Relaxed structures from a DFT study of an adatom of Zr on free-standing monolayer 1T-ZrSe2

They can include metastable forms and reference structures, such as a clean host or a free molecule. Learned potentials proposed many of the starting structures, and made any amorphous part.

A slab (Se72Zr37, charge +1, net moment 1 μB), relaxed in r2SCAN+rVV10:
109
Lattice="22.7573 0 0 -11.3786 19.7084 0 0 0 19" pbc="T T F"
Se 1.927 1.111 7.407
Se 5.69 1.099 7.423
Se 9.485 1.1 7.421
Se 13.258 1.104 7.406
Se -0.004 4.364 7.432
Se 3.798 4.377 7.423
Se 7.588 4.38 7.43
Se 11.378 4.376 7.426
Se 15.174 4.366 7.433
Se 18.967 4.356 7.441
Se -1.9 7.654 7.408
Se 1.899 7.659 7.409
Se 5.697 7.663 7.422
Se 9.479 7.665 7.426
Se 13.275 7.663 7.417
Se 17.068 7.655 7.413
Se -3.796 10.946 7.399
Se 7.586 10.929 7.408
Se 0.003 10.95 7.401
Se 3.803 10.951 7.42
Se 11.369 10.956 7.434
Se 15.164 10.952 7.413
Se -5.699 14.234 7.408
Se -1.893 14.234 7.401
Se 1.912 14.241 7.421
Se 5.698 14.24 7.444
Se 13.257 14.246 7.441
Se -7.6 17.521 7.432
Se -3.795 17.522 7.409
Se 0.007 17.524 7.419
Se 3.803 17.52 7.443
Se 17.077 1.078 7.468
Se 20.847 1.073 7.462
Se 9.473 14.248 7.469
Se 7.593 17.522 7.481
Se 11.355 17.515 7.461
Zr 0.103 0.058 8.928
Zr 7.591 0.003 8.978
Zr 11.348 -0.001 9.001
Zr 15.08 0.042 8.95
Zr 18.962 0.022 9.007
Zr -1.886 3.301 9.015
Zr 1.916 3.322 9.009
Zr 5.702 3.291 9.001
Zr 9.482 3.29 9
Zr 13.264 3.309 9.01
Zr 17.058 3.295 9.013
Zr -0.002 6.581 8.97
Zr 3.799 6.571 8.978
Zr 7.591 6.565 9
Zr 11.379 6.568 8.983
Zr 15.171 6.573 8.981
Zr 18.961 6.568 8.98
Zr 5.673 9.827 9.002
Zr 9.499 9.83 9.012
Zr 13.28 9.849 8.981
Zr -5.688 9.853 8.969
Zr -1.901 9.854 8.962
Zr 1.891 9.855 8.964
Zr 7.579 13.037 8.953
Zr -3.793 13.134 8.962
Zr -0.004 13.135 8.966
Zr 3.785 13.129 8.991
Zr 11.386 13.122 9.013
Zr 15.172 13.134 8.98
Zr -9.461 16.422 9.016
Zr -5.679 16.414 8.971
Zr -1.898 16.417 8.965
Zr 1.883 16.419 8.991
Zr 5.669 16.411 8.98
Zr 9.503 16.409 9.005
Zr -7.543 19.705 9.009
Se -3.79 8.762 10.535
Se -0.004 8.762 10.534
Se 15.178 8.761 10.544
Se -5.684 12.042 10.536
Se -1.897 12.042 10.529
Se 1.889 12.041 10.543
Se -3.791 15.322 10.534
Se -0.005 15.323 10.543
Se 0.023 2.19 10.561
Se 3.8 2.193 10.56
Se 7.588 2.182 10.558
Se 11.374 2.188 10.562
Se 15.155 2.192 10.566
Se 18.964 2.179 10.594
Se -1.894 5.482 10.557
Se 1.893 5.491 10.556
Se 5.685 5.478 10.558
Se 9.488 5.477 10.561
Se 13.279 5.486 10.562
Se 17.071 5.482 10.559
Se 3.778 8.758 10.553
Se 7.583 8.754 10.563
Se 11.392 8.755 10.562
Se 5.687 12.029 10.559
Se 9.478 12.027 10.568
Se 13.284 12.04 10.56
Se -7.577 15.325 10.557
Se 3.799 15.331 10.574
Se 11.37 15.332 10.593
Se -9.47 18.631 10.561
Se -5.675 18.601 10.556
Se -1.903 18.6 10.552
Se 1.883 18.617 10.557
Se 7.574 15.177 10.69
Se 5.551 18.678 10.69
Se 9.624 18.693 10.684
Zr 7.589 17.52 11.601

A slab (Se72Zr37, charge +2, net moment 2 μB), relaxed in HSE06:
109
Lattice="22.7534 0 0 -11.3767 19.705 0 0 0 19" pbc="T T F"
Se 5.685 1.097 7.448
Se 9.48 1.105 7.437
Se 13.274 1.116 7.446
Se 0.014 4.35 7.419
Se 3.854 4.386 7.386
Se 7.602 4.377 7.444
Se 15.127 4.398 7.434
Se 18.934 4.357 7.448
Se -1.898 7.646 7.401
Se 1.908 7.648 7.389
Se 5.714 7.651 7.411
Se 17.045 7.651 7.436
Se -3.801 10.948 7.392
Se 0 10.944 7.368
Se 3.808 10.94 7.374
Se 7.606 10.931 7.409
Se 11.385 10.932 7.437
Se 15.158 10.943 7.428
Se -5.698 14.244 7.415
Se -1.905 14.239 7.385
Se 1.9 14.237 7.373
Se 5.706 14.232 7.392
Se 9.501 14.178 7.383
Se 13.269 14.235 7.441
Se -7.601 17.525 7.45
Se -3.806 17.519 7.419
Se -0.002 17.524 7.399
Se 3.808 17.526 7.41
Se 7.611 17.525 7.425
Se 1.872 1.071 7.476
Se 17.073 1.119 7.459
Se 20.886 1.073 7.502
Se 11.384 4.383 7.465
Se 9.497 7.652 7.454
Se 13.27 7.651 7.461
Se 11.384 17.548 7.473
Zr 2.047 3.332 8.887
Zr -1.896 3.37 8.884
Zr -1.892 9.871 8.933
Zr 1.901 9.871 8.924
Zr -0.005 13.141 8.93
Zr 3.781 13.127 8.928
Zr 9.509 16.276 8.886
Zr 1.886 16.409 8.944
Zr 7.526 19.669 8.917
Zr 3.806 -0.002 9.011
Zr 5.751 3.278 9.02
Zr 9.481 3.282 9.016
Zr 16.91 3.368 8.956
Zr -3.796 6.622 8.983
Zr 0.03 6.613 8.97
Zr 3.822 6.611 8.986
Zr 7.597 6.574 9.016
Zr 11.368 6.574 9.048
Zr 15.143 6.625 9.049
Zr 5.697 9.849 8.955
Zr 9.482 9.84 9.011
Zr -5.683 9.878 8.964
Zr 13.273 9.854 9.008
Zr -7.568 13.143 8.981
Zr -3.788 13.146 8.958
Zr 7.564 13.093 8.982
Zr 11.411 13.089 9.011
Zr -5.69 16.421 8.997
Zr -1.901 16.413 8.962
Zr 5.672 16.378 8.976
Zr 13.277 16.408 9.009
Zr -3.788 19.686 8.986
Zr -0.015 19.686 8.973
Zr 3.753 19.68 8.989
Zr 13.209 3.277 9.054
Zr -11.368 19.698 9.089
Se -1.887 5.464 10.524
Se 1.918 5.478 10.507
Se -3.773 8.769 10.533
Se 0.007 8.769 10.511
Se 3.784 8.778 10.522
Se -5.672 12.043 10.537
Se -1.884 12.039 10.506
Se 1.896 12.041 10.495
Se 5.669 12.038 10.522
Se -3.781 15.318 10.536
Se 0.008 15.315 10.51
Se 3.789 15.312 10.516
Se 7.594 15.301 10.511
Se -1.89 18.594 10.544
Se 1.897 18.588 10.541
Se 5.701 18.605 10.54
Se 3.787 2.218 10.555
Se 7.591 2.174 10.579
Se 11.369 2.161 10.587
Se 15.181 2.185 10.566
Se 5.686 5.482 10.556
Se 9.474 5.466 10.587
Se 13.273 5.475 10.597
Se 17.075 5.47 10.558
Se 7.57 8.768 10.557
Se 11.38 8.77 10.584
Se 15.19 8.781 10.579
Se 9.474 12.04 10.551
Se 13.289 12.043 10.57
Se -7.581 15.318 10.563
Se 11.352 15.311 10.551
Se -9.476 18.605 10.612
Se -5.682 18.608 10.566
Se 18.924 2.222 10.659
Se 0.104 2.329 10.656
Se 9.42 18.434 10.659
Zr 20.93 1.047 11.632

A slab (Se72Zr37, charge +2), relaxed in HSE06:
109
Lattice="22.7534 0 0 -11.3767 19.705 0 0 0 19" pbc="T T F"
Se 1.906 1.101 7.313
Se 5.749 1.149 7.333
Se 17.007 1.148 7.336
Se 20.845 1.101 7.313
Se 3.87 4.406 7.332
Se 18.885 4.403 7.334
Se -1.908 7.658 7.349
Se 0.001 10.947 7.341
Se -1.896 14.232 7.341
Se 1.898 14.232 7.343
Se 9.497 14.153 7.336
Se 13.255 14.154 7.334
Se 11.376 17.504 7.316
Se 9.489 1.121 7.39
Se 13.266 1.12 7.391
Se -0.001 4.355 7.353
Se 7.611 4.394 7.411
Se 11.378 4.394 7.431
Se 15.144 4.393 7.413
Se 1.91 7.659 7.351
Se 5.715 7.658 7.391
Se 9.494 7.656 7.432
Se 13.26 7.656 7.431
Se 17.039 7.656 7.388
Se -3.802 10.941 7.354
Se 3.803 10.942 7.358
Se 7.603 10.928 7.392
Se 11.377 10.918 7.413
Se 15.15 10.928 7.388
Se -5.699 14.223 7.35
Se 5.699 14.223 7.354
Se -7.606 17.528 7.355
Se -3.79 17.529 7.351
Se 0.001 17.528 7.357
Se 3.791 17.529 7.354
Se 7.604 17.527 7.357
Zr 3.9 0.082 8.781
Zr 18.855 0.081 8.787
Zr 2.022 3.337 8.78
Zr 20.735 3.336 8.783
Zr 9.498 16.287 8.786
Zr 13.256 16.287 8.786
Zr -0.002 0.002 8.859
Zr -3.797 6.617 8.939
Zr 0.001 6.573 8.898
Zr 3.799 6.618 8.941
Zr -5.681 9.856 8.927
Zr -1.887 9.862 8.902
Zr 1.888 9.862 8.904
Zr 5.683 9.856 8.931
Zr -7.544 13.107 8.939
Zr -3.779 13.141 8.902
Zr 0.001 13.137 8.91
Zr 3.78 13.14 8.906
Zr 7.545 13.107 8.942
Zr -5.686 16.419 8.9
Zr -1.893 16.409 8.904
Zr 1.892 16.409 8.906
Zr 5.685 16.419 8.903
Zr -3.746 19.685 8.941
Zr 0.001 19.698 8.93
Zr 3.748 19.686 8.942
Zr 5.765 3.328 8.983
Zr 9.504 3.289 8.994
Zr 13.251 3.289 8.995
Zr 16.99 3.327 8.986
Zr 7.601 6.585 8.994
Zr 11.377 6.569 9.022
Zr 15.154 6.585 8.993
Zr 9.474 9.831 8.996
Zr 13.28 9.831 8.993
Zr 11.378 13.048 8.986
Se 3.777 2.181 10.439
Se 18.978 2.181 10.444
Se -1.9 5.441 10.442
Se 1.901 5.44 10.442
Se -7.616 15.339 10.444
Se 7.616 15.339 10.446
Se 11.377 15.344 10.444
Se -5.716 18.632 10.443
Se 5.716 18.632 10.447
Se 7.585 2.173 10.528
Se 11.377 2.164 10.541
Se 15.169 2.173 10.53
Se 0.001 2.261 10.528
Se 5.674 5.483 10.528
Se 17.08 5.483 10.528
Se -0.001 8.747 10.466
Se -3.778 8.768 10.494
Se 3.778 8.768 10.498
Se 7.563 8.77 10.541
Se 15.192 8.771 10.539
Se -5.672 12.049 10.495
Se -1.895 12.042 10.47
Se 1.894 12.043 10.472
Se 5.672 12.049 10.499
Se 9.466 12.05 10.53
Se 13.289 12.049 10.528
Se -3.801 15.331 10.466
Se 0 15.324 10.472
Se 3.801 15.331 10.47
Se -9.421 18.578 10.53
Se -1.894 18.593 10.497
Se 1.894 18.593 10.498
Se 9.421 18.576 10.53
Se 9.475 5.47 10.564
Se 13.28 5.471 10.564
Se 11.378 8.765 10.565
Zr 0 0.002 11.687

A slab (Se72Zr37, charge +2, net moment 2 μB), relaxed in HSE06:
109
Lattice="22.7534 0 0 -11.3767 19.705 0 0 0 19" pbc="T T F"
Se 9.481 1.091 7.62
Se 7.579 4.373 7.63
Se 11.382 4.373 7.629
Se 5.682 7.657 7.631
Se 9.481 7.66 7.615
Se 13.279 7.657 7.629
Se -3.793 10.937 7.621
Se 0.001 10.937 7.622
Se 3.792 10.945 7.622
Se 15.17 10.945 7.62
Se 7.584 10.951 7.632
Se 11.377 10.951 7.631
Se -5.694 14.231 7.622
Se -1.896 14.228 7.597
Se 1.903 14.231 7.622
Se -3.797 17.517 7.622
Se 0.006 17.516 7.622
Se 5.674 1.09 7.675
Se 13.288 1.09 7.674
Se 3.793 4.376 7.687
Se 15.169 4.376 7.685
Se -1.895 7.637 7.719
Se 1.888 7.648 7.676
Se 17.074 7.649 7.673
Se 5.695 14.242 7.676
Se 9.481 14.228 7.689
Se 13.267 14.243 7.675
Se -7.603 17.524 7.72
Se 3.812 17.523 7.721
Se 1.881 1.077 7.84
Se 17.079 1.075 7.836
Se -0.019 4.371 7.837
Se 18.981 4.372 7.834
Se 7.579 17.534 7.84
Se 11.382 17.535 7.84
Se 20.856 1.092 8.6
Zr 5.743 3.294 9.243
Zr 9.482 3.294 9.188
Zr 13.221 3.295 9.242
Zr 3.831 6.605 9.244
Zr 7.598 6.573 9.188
Zr 11.364 6.573 9.187
Zr 15.131 6.603 9.241
Zr 5.7 9.843 9.19
Zr 9.481 9.834 9.189
Zr 13.263 9.842 9.189
Zr -5.701 9.881 9.194
Zr -1.896 9.884 9.191
Zr 1.909 9.881 9.194
Zr -7.563 13.107 9.194
Zr -3.782 13.139 9.165
Zr -0.01 13.139 9.165
Zr 3.771 13.107 9.195
Zr 7.569 13.081 9.245
Zr 11.393 13.08 9.244
Zr -5.658 16.4 9.191
Zr -1.896 16.407 9.165
Zr 1.866 16.4 9.192
Zr -3.758 19.697 9.194
Zr -0.034 19.697 9.194
Zr 2.019 3.352 9.312
Zr 16.946 3.35 9.308
Zr -3.842 6.669 9.3
Zr 0.049 6.669 9.301
Zr -9.415 16.323 9.302
Zr 5.623 16.323 9.303
Zr 9.482 16.276 9.313
Zr -7.469 19.692 9.303
Zr 3.676 19.693 9.302
Zr -1.897 3.603 9.468
Zr -11.098 19.542 9.475
Zr 7.304 19.542 9.472
Se -1.896 12.063 10.748
Se -3.77 15.31 10.748
Se -0.022 15.31 10.748
Se 3.886 2.201 10.847
Se 7.619 2.177 10.772
Se 11.343 2.177 10.772
Se 15.077 2.202 10.845
Se 1.955 5.542 10.847
Se 5.722 5.49 10.782
Se 9.482 5.474 10.752
Se 13.241 5.49 10.781
Se 17.007 5.543 10.844
Se -3.8 8.834 10.808
Se 0.007 8.834 10.809
Se 3.801 8.789 10.773
Se 7.588 8.753 10.753
Se 11.375 8.753 10.753
Se 15.161 8.788 10.772
Se -5.671 12.048 10.759
Se 1.879 12.049 10.76
Se 5.663 12.014 10.774
Se 9.481 12 10.783
Se 13.299 12.014 10.773
Se 7.551 15.237 10.848
Se 11.412 15.236 10.847
Se -7.518 15.276 10.809
Se 3.727 15.277 10.81
Se -5.614 18.573 10.809
Se -1.896 18.587 10.759
Se 1.823 18.574 10.809
Se -1.897 5.662 10.999
Se -9.311 18.51 11
Se 5.521 18.512 11.001
Se 0.274 2.342 11.123
Se 18.687 2.345 11.122
Se 9.483 18.295 11.124
Zr 20.857 1.094 11.403

A slab (Se72Zr37, charge +2), relaxed in HSE06:
109
Lattice="22.7534 0 0 -11.3767 19.705 0 0 0 19" pbc="T T F"
Se 9.48 1.098 7.608
Se 7.571 4.384 7.629
Se 11.378 4.379 7.62
Se 5.675 7.667 7.646
Se 9.472 7.67 7.617
Se 13.275 7.663 7.622
Se -3.793 10.935 7.619
Se -0.001 10.94 7.629
Se 3.791 10.948 7.639
Se 15.167 10.946 7.612
Se 7.576 10.958 7.647
Se 11.366 10.959 7.632
Se -5.698 14.228 7.605
Se -1.894 14.229 7.59
Se 1.902 14.235 7.629
Se -3.795 17.524 7.603
Se 0.01 17.521 7.617
Se 5.672 1.105 7.658
Se 13.292 1.089 7.67
Se 3.784 4.395 7.695
Se 15.169 4.38 7.68
Se -1.899 7.639 7.727
Se 17.079 7.649 7.673
Se 1.888 7.655 7.692
Se 5.691 14.243 7.693
Se 9.463 14.233 7.699
Se 13.256 14.241 7.662
Se -7.607 17.528 7.699
Se 3.812 17.53 7.726
Se 1.884 1.106 7.815
Se 17.086 1.07 7.846
Se -0.015 4.386 7.843
Se 18.993 4.372 7.846
Se 7.569 17.529 7.847
Se 11.361 17.524 7.819
Se 20.857 1.094 8.608
Zr 7.627 0 9.177
Zr 11.349 0 9.188
Zr 5.739 3.302 9.244
Zr 9.483 3.301 9.178
Zr 13.227 3.299 9.23
Zr 7.6 6.576 9.195
Zr 11.366 6.575 9.178
Zr 15.135 6.6 9.233
Zr 5.696 9.849 9.212
Zr 9.482 9.837 9.197
Zr 13.26 9.843 9.181
Zr -5.702 9.876 9.192
Zr -1.902 9.888 9.199
Zr 1.901 9.887 9.205
Zr -7.563 13.101 9.181
Zr -3.784 13.143 9.153
Zr -0.011 13.143 9.169
Zr 3.765 13.117 9.205
Zr 11.387 13.085 9.248
Zr -5.658 16.404 9.161
Zr -1.897 16.41 9.151
Zr 1.862 16.408 9.197
Zr 15.062 0 9.31
Zr 16.962 3.342 9.299
Zr 2.011 3.39 9.324
Zr 3.833 6.619 9.261
Zr -3.846 6.659 9.313
Zr 0.035 6.676 9.306
Zr 7.561 13.078 9.263
Zr -9.41 16.31 9.286
Zr 5.613 16.339 9.307
Zr 9.446 16.272 9.326
Zr -7.451 19.7 9.284
Zr -11.065 19.529 9.383
Zr -1.881 3.597 9.503
Zr 7.318 19.54 9.51
Se 9.483 5.475 10.749
Se -5.677 12.058 10.75
Se -1.905 12.072 10.747
Se -3.778 15.319 10.73
Se -0.031 15.32 10.746
Se -1.904 18.593 10.747
Se 3.884 2.196 10.834
Se 7.618 2.178 10.762
Se 11.339 2.183 10.761
Se 15.066 2.211 10.843
Se 5.722 5.491 10.79
Se 13.238 5.493 10.772
Se 16.995 5.55 10.845
Se -3.808 8.84 10.812
Se 0.001 8.84 10.819
Se 3.794 8.793 10.793
Se 7.589 8.755 10.764
Se 11.376 8.754 10.751
Se 15.155 8.793 10.764
Se 5.658 12.023 10.793
Se 9.482 12.005 10.792
Se 13.299 12.02 10.766
Se 1.87 12.057 10.77
Se 11.416 15.246 10.837
Se -7.518 15.287 10.792
Se 3.72 15.284 10.818
Se -5.62 18.574 10.79
Se 1.815 18.583 10.809
Se 1.946 5.542 10.867
Se 7.55 15.25 10.869
Se -1.896 5.672 11.018
Se -9.326 18.523 10.961
Se 5.511 18.51 11.019
Se 0.268 2.303 11.117
Se 18.657 2.36 11.141
Se 9.512 18.324 11.122
Zr 20.819 1.119 11.41

A slab (Se72Zr37, charge +1, net moment 3 μB), relaxed in HSE06:
109
Lattice="22.7534 0 0 -11.3767 19.705 0 0 0 19" pbc="T T F"
Se 1.913 1.104 7.401
Se 5.687 1.094 7.409
Se 9.485 1.094 7.41
Se 13.258 1.104 7.402
Se -0.007 4.369 7.43
Se 3.792 4.377 7.41
Se 7.586 4.379 7.41
Se 11.38 4.377 7.41
Se 15.179 4.369 7.43
Se 18.962 4.361 7.448
Se -1.9 7.659 7.419
Se 1.893 7.665 7.411
Se 5.691 7.665 7.41
Se 9.481 7.665 7.409
Se 13.279 7.665 7.411
Se 17.072 7.659 7.419
Se -3.791 10.947 7.414
Se 7.586 10.929 7.402
Se 0.002 10.954 7.419
Se 3.798 10.96 7.43
Se 11.374 10.959 7.43
Se 15.17 10.954 7.419
Se -5.693 14.229 7.419
Se -1.889 14.229 7.419
Se 1.913 14.241 7.449
Se 13.259 14.24 7.448
Se -7.596 17.513 7.43
Se -3.791 17.511 7.411
Se 0.014 17.513 7.431
Se 17.095 1.077 7.477
Se 20.83 1.077 7.476
Se 5.69 14.265 7.477
Se 9.482 14.264 7.476
Se 3.823 17.5 7.477
Se 11.349 17.499 7.476
Se 7.586 17.516 7.551
Zr 0.078 0.045 8.924
Zr 15.092 0.045 8.924
Zr 7.586 13.047 8.924
Zr 7.585 0.002 8.965
Zr -1.884 3.295 9.011
Zr 1.91 3.313 8.994
Zr 5.695 3.287 8.976
Zr 9.477 3.287 8.977
Zr 13.262 3.314 8.994
Zr 17.056 3.294 9.012
Zr -3.791 6.568 8.988
Zr -0.002 6.578 8.973
Zr 3.795 6.567 8.964
Zr 7.586 6.562 8.976
Zr 11.377 6.568 8.964
Zr 15.175 6.577 8.974
Zr 5.67 9.827 8.994
Zr 9.501 9.827 8.994
Zr -5.683 9.855 8.978
Zr -1.898 9.854 8.978
Zr 1.888 9.851 8.973
Zr 13.285 9.851 8.973
Zr -7.583 13.137 8.988
Zr -3.79 13.132 8.978
Zr 0.002 13.136 8.988
Zr 3.79 13.122 9.012
Zr 11.382 13.121 9.011
Zr -9.464 16.425 9.011
Zr -5.681 16.413 8.973
Zr -1.901 16.413 8.974
Zr 1.883 16.425 9.012
Zr -7.552 19.701 8.994
Zr -0.031 19.701 8.995
Zr 18.963 0.017 9.075
Zr 5.675 16.412 9.075
Zr 9.498 16.411 9.073
Se 0.029 2.192 10.55
Se 3.802 2.194 10.54
Se 7.586 2.187 10.535
Se 11.37 2.195 10.541
Se 1.9 5.485 10.543
Se 5.688 5.475 10.534
Se 9.484 5.475 10.535
Se 13.272 5.486 10.543
Se 3.785 8.749 10.543
Se 7.586 8.748 10.54
Se 11.387 8.75 10.543
Se -3.791 8.761 10.543
Se 0.001 8.758 10.541
Se 15.171 8.758 10.541
Se -5.684 12.04 10.543
Se -1.897 12.04 10.543
Se 9.471 12.017 10.55
Se -3.791 15.325 10.541
Se -9.463 18.632 10.55
Se -5.675 18.607 10.543
Se -1.907 18.607 10.543
Se 15.143 2.193 10.55
Se 18.963 2.204 10.609
Se -1.889 5.483 10.556
Se 17.062 5.483 10.557
Se 1.892 12.033 10.557
Se 5.701 12.017 10.55
Se 13.28 12.033 10.556
Se -7.572 15.326 10.556
Se -0.009 15.326 10.557
Se 3.781 15.319 10.61
Se 11.391 15.319 10.609
Se 1.881 18.633 10.551
Se 7.587 15.151 10.697
Se 5.538 18.698 10.697
Se 9.634 18.697 10.696
Zr 7.587 17.515 11.599

A slab (Se72Zr37, charge +1, net moment 1 μB), relaxed in HSE06:
109
Lattice="22.7534 0 0 -11.3767 19.705 0 0 0 19" pbc="T T F"
Se 1.923 1.11 7.412
Se 5.688 1.097 7.429
Se 9.482 1.097 7.43
Se 13.257 1.104 7.42
Se -0.008 4.365 7.444
Se 3.794 4.377 7.43
Se 7.585 4.379 7.435
Se 11.377 4.376 7.435
Se 15.173 4.366 7.449
Se -1.903 7.655 7.428
Se 1.894 7.661 7.425
Se 5.692 7.663 7.43
Se 9.478 7.664 7.435
Se 13.274 7.663 7.432
Se 17.066 7.655 7.433
Se -3.796 10.944 7.422
Se 7.584 10.929 7.42
Se -0.001 10.951 7.424
Se 3.798 10.953 7.438
Se 11.369 10.957 7.448
Se 15.163 10.951 7.432
Se -5.698 14.229 7.428
Se -1.893 14.229 7.423
Se 1.91 14.239 7.444
Se -7.6 17.515 7.443
Se -3.795 17.514 7.424
Se 0.008 17.517 7.438
Se 17.083 1.075 7.488
Se 20.83 1.07 7.482
Se 18.96 4.357 7.459
Se 5.694 14.249 7.469
Se 13.254 14.241 7.458
Se 9.472 14.256 7.487
Se 3.811 17.512 7.469
Se 7.591 17.52 7.498
Se 11.342 17.505 7.481
Zr 15.088 0.035 8.947
Zr 0.093 0.054 8.921
Zr 7.575 13.048 8.947
Zr 7.587 0.001 8.984
Zr -1.888 3.293 9.023
Zr 1.912 3.321 9.012
Zr 5.697 3.289 9.002
Zr 9.478 3.288 9.002
Zr 13.263 3.309 9.017
Zr 17.057 3.288 9.026
Zr -0.006 6.58 8.984
Zr 3.794 6.57 8.984
Zr 7.587 6.564 9.003
Zr 11.375 6.567 8.989
Zr 15.17 6.573 8.994
Zr 18.957 6.565 9
Zr 5.669 9.828 9.01
Zr 9.497 9.831 9.017
Zr 13.278 9.85 8.993
Zr -5.688 9.852 8.989
Zr -1.902 9.852 8.984
Zr 1.888 9.855 8.98
Zr -3.794 13.131 8.983
Zr -0.003 13.134 8.99
Zr 3.787 13.131 9.009
Zr 11.377 13.126 9.024
Zr 15.165 13.134 8.999
Zr -9.468 16.423 9.022
Zr -5.681 16.41 8.983
Zr -1.899 16.412 8.98
Zr 1.888 16.418 9.009
Zr 5.692 16.423 9.032
Zr -7.545 19.7 9.012
Zr -0.031 19.701 9.009
Zr 18.957 -0.001 9.058
Zr 9.479 16.416 9.054
Se -0.003 8.758 10.548
Se -1.898 12.041 10.547
Se -3.793 15.322 10.548
Se 0.025 2.186 10.559
Se 3.798 2.192 10.558
Se 7.584 2.183 10.558
Se 11.369 2.189 10.563
Se 15.146 2.19 10.568
Se 18.96 2.184 10.61
Se -1.893 5.478 10.567
Se 1.895 5.487 10.56
Se 5.683 5.476 10.558
Se 9.483 5.475 10.561
Se 13.272 5.484 10.566
Se 17.063 5.479 10.571
Se -3.792 8.76 10.552
Se 3.779 8.754 10.558
Se 7.58 8.751 10.563
Se 11.386 8.751 10.565
Se 15.171 8.759 10.556
Se -5.686 12.041 10.552
Se 1.891 12.037 10.557
Se 5.69 12.024 10.562
Se 9.47 12.022 10.568
Se 13.277 12.037 10.57
Se -7.579 15.327 10.566
Se -0.007 15.324 10.557
Se 3.794 15.327 10.594
Se 11.371 15.328 10.608
Se -9.47 18.632 10.558
Se -5.677 18.602 10.559
Se -1.906 18.601 10.558
Se 1.881 18.62 10.562
Se 7.575 15.159 10.714
Se 5.537 18.685 10.714
Se 9.632 18.696 10.698
Zr 7.587 17.517 11.588

A slab (Se72Zr37, charge +1, net moment 1 μB), relaxed in HSE06:
109
Lattice="22.7534 0 0 -11.3767 19.705 0 0 0 19" pbc="T T F"
Se 1.908 1.101 7.417
Se 5.685 1.094 7.423
Se 9.486 1.094 7.422
Se 13.263 1.102 7.416
Se -0.004 4.368 7.435
Se 3.792 4.374 7.42
Se 7.586 4.377 7.422
Se 11.38 4.374 7.42
Se 15.176 4.369 7.435
Se 18.963 4.361 7.446
Se -1.9 7.66 7.421
Se 1.896 7.666 7.417
Se 5.691 7.663 7.419
Se 9.481 7.663 7.419
Se 13.276 7.666 7.417
Se 17.072 7.66 7.421
Se -3.791 10.95 7.418
Se 7.586 10.919 7.407
Se 0.003 10.956 7.423
Se 3.801 10.962 7.437
Se 11.371 10.962 7.438
Se 15.169 10.956 7.423
Se -5.694 14.231 7.426
Se -1.887 14.231 7.426
Se -7.598 17.515 7.441
Se -3.791 17.511 7.421
Se 0.017 17.515 7.441
Se 17.081 1.079 7.473
Se 20.845 1.079 7.474
Se 1.917 14.243 7.455
Se 13.255 14.243 7.456
Se 5.699 14.269 7.484
Se 9.473 14.269 7.484
Se 3.822 17.51 7.49
Se 7.586 17.507 7.504
Se 11.35 17.51 7.491
Zr 7.586 13.026 8.923
Zr 7.586 0 8.975
Zr 0.074 0.052 8.953
Zr 15.098 0.051 8.951
Zr -1.892 3.29 9.011
Zr 1.909 3.312 9.003
Zr 5.695 3.283 8.989
Zr 9.477 3.283 8.989
Zr 13.263 3.312 9.003
Zr 17.064 3.289 9.011
Zr -3.791 6.57 8.992
Zr -0.005 6.574 8.975
Zr 3.793 6.564 8.973
Zr 7.586 6.557 8.989
Zr 11.379 6.564 8.973
Zr 15.177 6.574 8.975
Zr 5.665 9.819 9.004
Zr 9.507 9.819 9.004
Zr -5.683 9.856 8.981
Zr -1.898 9.855 8.98
Zr 1.885 9.851 8.976
Zr 13.287 9.851 8.976
Zr -7.583 13.14 8.995
Zr -3.791 13.135 8.984
Zr 0.001 13.14 8.995
Zr 3.79 13.124 9.02
Zr 11.382 13.124 9.02
Zr -9.47 16.425 9.023
Zr -5.683 16.416 8.984
Zr -1.899 16.416 8.983
Zr 1.889 16.425 9.022
Zr -7.556 19.701 9.008
Zr -0.026 19.701 9.008
Zr 7.586 19.701 9.038
Zr 5.686 16.424 9.061
Zr 9.486 16.423 9.061
Se 7.586 2.186 10.547
Se 5.686 5.475 10.545
Se 9.486 5.475 10.545
Se 7.586 8.748 10.549
Se -3.791 8.761 10.546
Se 0.001 8.759 10.543
Se 15.171 8.759 10.543
Se -5.685 12.04 10.548
Se -1.897 12.04 10.547
Se -3.791 15.325 10.548
Se 0.021 2.199 10.563
Se 3.8 2.196 10.554
Se 11.372 2.196 10.553
Se 15.151 2.199 10.562
Se 18.962 2.188 10.597
Se -1.891 5.482 10.557
Se 1.897 5.487 10.551
Se 13.275 5.486 10.551
Se 17.063 5.482 10.557
Se 3.782 8.75 10.551
Se 11.39 8.75 10.551
Se 1.894 12.034 10.561
Se 5.703 12.017 10.556
Se 9.469 12.017 10.556
Se 13.278 12.034 10.562
Se -7.574 15.324 10.565
Se -0.007 15.324 10.565
Se 3.794 15.327 10.609
Se 11.378 15.327 10.609
Se -9.462 18.628 10.567
Se -5.675 18.606 10.555
Se -1.907 18.605 10.555
Se 1.881 18.629 10.565
Se 7.586 15.149 10.704
Se 5.547 18.703 10.721
Se 9.624 18.702 10.722
Zr 7.586 17.512 11.593
